Relaxed surfaces of Rb2TiSi3O9 (P63/m)

Miller indices refer to the conventional cell with roughly a = 6.9 Å, c = 10.1 Å. A slab's termination, or an adsorbate's site, needn't be the most stable one. Unless it was free, the lattice is the bulk crystal's, which may come from another functional.

A (10-10) slab with O added as an adsorbate (O37Rb8Si12Ti4), relaxed in r2SCAN with the first 31 atoms held:
61
Lattice="6.9059 0 0 0 9.9881 0 0 0 27.8163" pbc="T T F"
O 5.146 7.491 6.998
Rb 0.09 5.541 7.574
Rb 0.09 9.441 7.574
O 0.017 2.497 7.674
Si 3.81 7.491 7.776
O 2.993 6.152 8.077
O 2.993 8.831 8.077
O 4.685 1.148 8.515
O 4.685 3.846 8.515
Si 5.533 2.497 8.658
Si 1.062 2.497 9
O 1.89 1.141 9.182
O 1.89 3.853 9.182
Ti 3.475 0.057 9.567
Ti 3.475 4.937 9.567
O 4.996 6.143 9.884
O 4.996 8.839 9.884
O 6.588 2.497 9.987
O 0.299 7.491 10.126
Si 5.599 7.491 10.492
O 2.452 6.106 10.803
O 2.452 8.876 10.803
Si 1.682 7.491 11.014
O 3.928 1.135 11.129
O 3.928 3.859 11.129
Rb 0.011 0.512 11.825
Rb 0.011 4.482 11.825
Si 3.734 2.497 11.941
O 5.509 7.491 12.143
O 1.184 7.491 12.611
O 2.269 2.497 12.706
O 4.846 2.495 13.177
Si 6.625 7.493 13.375
Rb 3.44 5.502 13.483
Rb 3.441 9.479 13.483
O 6.427 6.131 14.188
O 6.425 8.856 14.184
Si 1.766 2.497 14.301
O 0.99 1.114 14.507
O 0.985 3.877 14.503
Si 4.758 2.5 14.831
O 3.147 2.498 15.196
O 3.78 7.489 15.311
O 5.349 1.143 15.435
O 5.339 3.865 15.425
Ti 6.867 5.035 15.737
Ti 6.871 9.945 15.737
O 1.565 6.13 16.107
O 1.562 8.844 16.102
Si 2.387 7.488 16.285
Si 4.827 7.491 16.645
O 5.672 6.141 16.803
O 5.668 8.843 16.799
O 0.512 1.135 17.239
O 0.504 3.845 17.228
O 3.427 7.491 17.62
Rb 3.327 0.467 17.73
Rb 3.331 4.518 17.725
Si 6.785 2.49 17.775
O 5.195 2.488 18.261
O 6.307 2.497 19.372

A (10-10) slab with O added as an adsorbate (O37Rb8Si12Ti4), relaxed in HSE06+D4 with the first 31 atoms held:
61
Lattice="6.9059 0 0 0 9.9881 0 0 0 27.8163" pbc="T T F"
O 5.146 7.491 6.998
Rb 0.09 5.541 7.574
Rb 0.09 9.441 7.574
O 0.017 2.497 7.674
Si 3.81 7.491 7.776
O 2.993 6.152 8.077
O 2.993 8.831 8.077
O 4.685 1.148 8.515
O 4.685 3.846 8.515
Si 5.533 2.497 8.658
Si 1.062 2.497 9
O 1.89 1.141 9.182
O 1.89 3.853 9.182
Ti 3.475 0.057 9.567
Ti 3.475 4.937 9.567
O 4.996 6.143 9.884
O 4.996 8.839 9.884
O 6.588 2.497 9.987
O 0.299 7.491 10.126
Si 5.599 7.491 10.492
O 2.452 6.106 10.803
O 2.452 8.876 10.803
Si 1.682 7.491 11.014
O 3.928 1.135 11.129
O 3.928 3.859 11.129
Rb 0.011 0.512 11.825
Rb 0.011 4.482 11.825
Si 3.734 2.497 11.941
O 5.509 7.491 12.143
O 1.184 7.491 12.611
O 2.269 2.497 12.706
O 4.849 2.497 13.165
Si 6.627 7.491 13.367
Rb 3.443 5.504 13.467
Rb 3.443 9.476 13.465
O 6.435 6.127 14.17
O 6.435 8.856 14.17
Si 1.771 2.497 14.299
O 0.996 1.116 14.505
O 0.995 3.878 14.504
Si 4.762 2.497 14.814
O 3.156 2.498 15.186
O 3.751 7.491 15.281
O 5.356 1.138 15.399
O 5.356 3.858 15.398
Ti 6.862 5.036 15.712
Ti 6.862 9.946 15.712
O 1.543 6.135 16.094
O 1.543 8.847 16.094
Si 2.367 7.491 16.261
Si 4.813 7.491 16.601
O 5.655 6.141 16.75
O 5.654 8.841 16.749
O 0.484 1.14 17.207
O 0.484 3.853 17.205
O 3.421 7.492 17.583
Rb 3.306 0.459 17.73
Si 6.755 2.497 17.727
Rb 3.306 4.538 17.735
O 5.166 2.497 18.213
O 6.243 2.498 19.312
